Relaxed crystal structures

Sc2TiN3 (P-3m1), relaxed in PBEsol:
{"group": "P-3m1", "cell": {"a": 3.081, "c": 7.597}, "sites": [["Ti", "1a", 0, 0, 0], ["Sc", "2d", "1/3", "2/3", 0.67], ["N", "2d", "1/3", "2/3", 0.1553], ["N", "1b", 0, 0, 0.5]]}

Sc3Ti2N5 (I4/mmm), relaxed in r2SCAN:
{"group": "I4/mmm", "cell": {"a": 3.104, "c": 21.856}, "sites": [["Sc", "2a", 0, 0, 0], ["Sc", "4e", 0, 0, 0.1985], ["Ti", "4e", 0, 0, 0.4009], ["N", "4e", 0, 0, 0.0996], ["N", "4e", 0, 0, 0.3037], ["N", "2b", 0, 0, 0.5]]}

Sc3Ti2N5 (R-3m), relaxed in r2SCAN:
{"group": "R-3m", "cell": {"a": 3.088, "c": 38.123}, "sites": [["Sc", "3a", 0, 0, 0], ["Sc", "6c", 0, 0, 0.2008], ["Ti", "6c", 0, 0, 0.3994], ["N", "6c", 0, 0, 0.0973], ["N", "6c", 0, 0, 0.2985], ["N", "3b", 0, 0, 0.5]]}

Sc3Ti2N5 (C2/m), relaxed in r2SCAN:
{"group": "C2/m", "cell": {"a": 10.303, "b": 3.088, "c": 7.584, "beta": 119.55}, "sites": [["Sc", "2a", 0, 0, 0], ["Sc", "4i", 0.5995, 0, 0.3993], ["Ti", "4i", 0.7993, 0, 0.1971], ["N", "2c", 0, 0, 0.5], ["N", "4i", 0.3915, 0, 0.0963], ["N", "4i", 0.2048, 0, 0.2949]]}
